Relaxed structures from a DFT study of Si substituting for Ni at the coincidence interface of NiAl(110) with O-terminated α-quartz SiO2(0001)

They can include metastable forms and reference structures, such as a clean host or a free molecule. Learned potentials proposed many of the starting structures, and made any amorphous part.

A slab (Al92Ni91O96Si41, net moment 2.9 μB), relaxed in r2SCAN with the first 54 atoms held:
320
Lattice="8.5906 0 0 0 20.2483 0 0 0 36.5" pbc="T T F"
Si 1.721 12.199 15.049
O 2.204 10.683 15.067
Si 1.805 7.101 15.336
Si 5.924 9.851 15.316
Si 1.688 17.089 15.341
Si 6.051 14.707 15.378
Si 6.151 19.43 15.353
Si 1.35 2.234 15.541
Si 5.831 4.633 15.468
O 5.475 0.411 16.125
O 1.165 8.38 16.137
O 6.087 8.532 16.229
O 5.422 11.062 16.289
O 6.557 13.489 16.318
O 2.344 15.921 16.283
O 1.01 3.581 16.354
O 2.326 6.003 16.386
O 5.229 15.69 16.383
O 0.728 17.831 16.438
O 6.41 18.176 16.367
O 6.87 3.853 16.504
Al 2.36 9.73 16.47
O 1.416 0.973 16.603
O 4.889 5.296 16.65
O 1.46 12.817 16.575
Al 8.49 4.444 17.481
Al 3.287 5 17.531
Al 5.874 12.322 17.498
Al 5.809 16.915 17.548
Al 3.006 16.685 17.829
Al 0.069 16.781 17.811
Al 0.117 0.612 17.944
Al 2.833 0.674 17.907
Al 5.644 0.659 17.853
Al 0.334 8.46 17.875
Al 0.188 12.48 17.932
Al 2.891 12.56 17.924
Ni 1.487 14.754 17.912
Al 5.774 8.43 17.958
Ni 4.417 14.513 18.017
Ni 7.367 14.653 18.017
Al 5.869 4.613 18.116
Ni 4.17 10.477 18.078
Ni 1.561 18.764 18.133
Ni 7.201 18.951 18.122
Ni 7.101 2.482 18.219
Ni 1.925 3.15 18.195
Ni 1.363 6.28 18.234
Ni 4.206 18.799 18.171
Ni 4.3 2.659 18.31
Ni 7.466 6.517 18.319
Ni 7.521 10.481 18.267
Ni 2.962 8.428 18.371
Ni 1.549 10.507 18.466
O 3.618 18.617 6.502
O 4.516 12.815 6.595
O 8.094 16.004 6.605
O 0.293 10.148 6.722
O 0.008 0.394 6.843
O 4.614 2.853 6.846
O 8.558 5.292 6.85
O 4.347 7.269 6.869
O 5.253 11.875 7.68
O 0.923 4.362 7.766
O 5.015 16.925 7.784
O 0.911 19.725 7.816
O 5.273 1.829 7.908
O 0.966 9.303 7.92
Si 7.527 16.323 8.049
Si 3.85 18.122 8.015
O 5.218 6.63 8.068
Si 4.051 12.869 8.144
Si 8.336 10.338 8.232
O 6.293 17.476 8.169
Si 8.287 0.369 8.429
Si 4.067 2.819 8.366
Si 8.297 5.2 8.441
Si 3.971 7.626 8.402
O 2.629 12.287 8.58
O 6.916 9.772 8.677
O 6.962 14.955 8.742
O 2.582 17.401 8.7
O 2.621 2.279 8.758
O 7.057 4.423 9.072
O 2.67 7.038 9.106
O 4.366 9.04 9.065
O 0.115 11.644 9.105
O 4.423 14.1 9.107
O 8.554 17.044 9.089
O 4.404 19.228 9.069
O 7.016 19.92 9.059
O 0.129 1.601 9.385
O 4.448 3.98 9.424
O 0.093 6.422 9.422
Si 5.735 9.573 9.748
Si 1.529 12.129 9.748
Si 5.808 14.618 9.796
Si 1.383 17.335 9.763
Si 5.695 19.638 9.929
Si 1.565 2.075 9.953
Si 5.846 4.386 10.13
Si 1.428 6.998 10.131
O 5.403 10.952 10.513
O 1.348 13.519 10.524
O 1.288 18.726 10.61
O 5.351 0.792 10.682
O 1.102 8.477 10.688
O 5.47 15.913 10.691
O 1.327 3.461 10.762
O 5.669 5.838 10.816
O 6.234 8.46 10.812
O 2.006 10.987 10.791
O 6.307 13.432 10.779
O 1.712 16.15 10.816
O 2.146 0.959 10.964
O 5.999 18.515 11.057
O 6.157 3.274 11.268
O 1.823 5.999 11.358
Si 1.655 9.666 11.636
Si 5.829 12.111 11.555
Si 1.589 14.737 11.552
Si 6.063 7.13 11.689
Si 5.788 17.074 11.747
Si 1.778 19.813 11.689
Si 5.725 1.823 11.849
Si 1.515 4.524 11.954
O 3.014 9.157 12.33
O 2.978 14.537 12.372
O 7.461 6.893 12.469
O 7.064 11.63 12.46
O 4.531 12.422 12.475
O 0.285 14.746 12.535
O 3.07 19.315 12.512
O 7.151 16.768 12.577
O 4.382 2.006 12.743
O 0.517 10.003 12.729
O 4.487 17.105 12.73
O 0.581 20.115 12.73
O 6.929 1.279 12.766
O 0.125 4.592 12.815
O 4.872 7.339 12.762
O 2.749 4.112 12.926
Si 3.886 13.626 13.338
Si 3.948 8.472 13.431
Si 8.174 15.881 13.443
Si 8.122 11.023 13.493
Si 3.876 18.369 13.533
Si 8.122 0.66 13.641
Si 8.047 5.869 13.561
Si 3.683 3.058 13.72
O 0.822 16.733 14.042
O 4.851 9.607 14.132
O 5.102 14.36 14.114
O 5.176 19.108 14.118
O 0.359 12.251 14.18
O 0.23 1.899 14.435
O 0.664 6.548 14.374
O 4.874 3.826 14.5
O 2.901 13.115 14.499
O 6.825 5.527 14.576
O 3.068 7.731 14.569
O 7.354 10.219 14.66
O 7.587 19.859 14.744
O 2.796 2.309 14.84
O 7.402 15.331 14.755
O 2.925 17.975 14.787
Ni 7.177 16.689 19.72
Ni 4.481 12.617 19.766
Ni 7.213 12.613 19.827
Ni 1.524 16.65 19.85
Ni 4.455 16.68 19.779
Ni 7.222 0.535 19.929
Al 0.119 14.62 19.905
Al 2.965 14.636 19.872
Al 5.852 14.645 19.901
Ni 1.516 0.44 19.99
Ni 4.36 0.49 19.993
Al 0.158 2.54 19.962
Ni 7.339 4.529 20.02
Ni 4.3 4.556 20.015
Al 5.813 6.529 20.038
Al 2.989 6.612 20.005
Ni 7.272 8.548 19.998
Al 5.835 10.588 19.981
Ni 1.553 12.592 20.019
Al 0.061 18.699 19.988
Al 5.803 18.743 19.993
Al 5.795 2.543 20.13
Ni 1.558 4.578 20.134
Ni 4.519 8.579 20.125
Al 2.918 18.689 20.059
Al 2.914 2.479 20.177
Al 0.157 6.572 20.217
Ni 1.48 8.595 20.247
Al 0.076 10.595 20.238
Al 3.064 10.558 20.167
Ni 1.548 14.63 21.891
Ni 7.238 14.641 21.927
Ni 4.418 14.66 21.891
Al 0.066 16.653 21.901
Al 2.978 16.654 21.905
Al 5.835 16.673 21.913
Al 0.076 0.472 22.005
Al 5.823 0.474 22.023
Ni 7.278 2.5 22.035
Ni 4.407 6.538 22.045
Al 0.077 12.637 22.01
Al 3.024 12.633 21.993
Al 5.817 12.634 21.954
Ni 1.486 18.676 22.016
Ni 4.405 18.679 22
Ni 7.245 18.694 22.017
Al 2.947 0.458 22.05
Ni 1.488 2.495 22.091
Ni 4.388 2.496 22.094
Al 0.106 4.526 22.105
Al 2.967 4.53 22.116
Al 5.824 4.521 22.063
Ni 7.232 6.524 22.096
Ni 1.587 6.56 22.138
Al 3.003 8.568 22.132
Al 5.86 8.559 22.105
Ni 1.58 10.613 22.127
Ni 4.455 10.591 22.117
Ni 7.196 10.621 22.105
Al 0.076 8.572 22.157
Al 0.103 14.639 23.949
Al 2.975 14.645 23.947
Ni 1.536 16.658 23.907
Ni 1.511 0.485 24.048
Ni 1.568 12.613 24.015
Ni 7.214 12.628 24.035
Al 5.815 14.654 23.963
Ni 4.405 16.684 23.975
Ni 7.233 16.665 24.004
Al 0.094 18.692 24.026
Al 2.947 18.696 24.009
Al 5.821 18.691 24.036
Ni 4.404 0.472 24.056
Ni 7.248 0.467 24.052
Al 0.087 2.503 24.096
Al 2.957 2.5 24.1
Al 5.833 2.487 24.102
Ni 1.538 4.53 24.127
Ni 4.413 4.509 24.131
Ni 7.242 4.519 24.121
Al 0.101 6.544 24.129
Al 2.989 6.542 24.142
Al 5.827 6.538 24.135
Ni 4.418 8.557 24.142
Ni 7.253 8.569 24.144
Al 0.096 10.607 24.081
Al 2.992 10.593 24.109
Al 5.831 10.601 24.132
Ni 4.419 12.615 24.1
Ni 1.547 8.572 24.156
Ni 7.283 14.666 25.949
Al 0.178 16.658 25.929
Al 0.094 12.625 25.985
Ni 1.546 14.613 25.971
Ni 4.355 14.681 25.962
Al 2.911 16.672 25.962
Ni 4.33 18.692 26.011
Ni 7.296 18.662 26.032
Al 5.827 0.412 26.111
Al 0.105 0.483 26.058
Al 2.95 0.487 26.052
Ni 1.534 2.516 26.115
Ni 4.399 2.495 26.131
Ni 7.254 2.491 26.113
Al 0.095 4.507 26.114
Al 0.107 8.596 26.137
Ni 1.532 10.601 26.089
Ni 4.407 10.589 26.118
Ni 7.263 10.611 26.094
Al 3.001 12.614 26.114
Al 5.786 16.665 26.096
Ni 1.535 18.72 26.061
Al 2.968 4.527 26.152
Al 5.834 4.532 26.174
Ni 1.523 6.554 26.179
Ni 4.396 6.555 26.159
Ni 7.291 6.559 26.182
Al 2.975 8.575 26.152
Al 5.834 8.574 26.161
Al 5.779 12.698 26.205
Ni 1.483 12.631 27.92
Ni 7.348 12.603 27.936
Ni 4.181 16.595 27.948
Ni 7.463 16.669 27.857
Ni 1.558 0.482 27.989
Ni 4.337 0.484 28.025
Ni 7.303 0.513 28.024
Ni 5.875 14.76 27.956
Ni 1.492 16.687 28.032
Ni 5.788 18.547 27.972
Ni 1.497 4.576 28.06
Si 0.119 6.487 28.08
Ni 1.511 8.529 28.139
Ni 7.331 8.54 28.133
Ni 4.375 8.675 28.081
Al 0.071 14.591 28.056
Al 2.977 14.579 28.077
Al 0.071 18.779 28.106
Al 0.113 2.503 28.22
Al 2.956 2.517 28.237
Al 5.831 2.465 28.158
Ni 4.388 4.552 28.159
Ni 7.302 4.594 28.16
Al 5.809 6.648 28.219
Al 0.116 10.646 28.194
Al 2.922 10.642 28.168
Al 5.886 10.602 28.156
Al 3.021 18.691 28.168
Al 2.985 6.578 28.273
Al 5.863 16.726 29.567
Al 5.844 20.019 29.693
Al 5.815 4.514 30.007
Al 0.126 8.359 30.018
Al 0.002 16.681 29.951
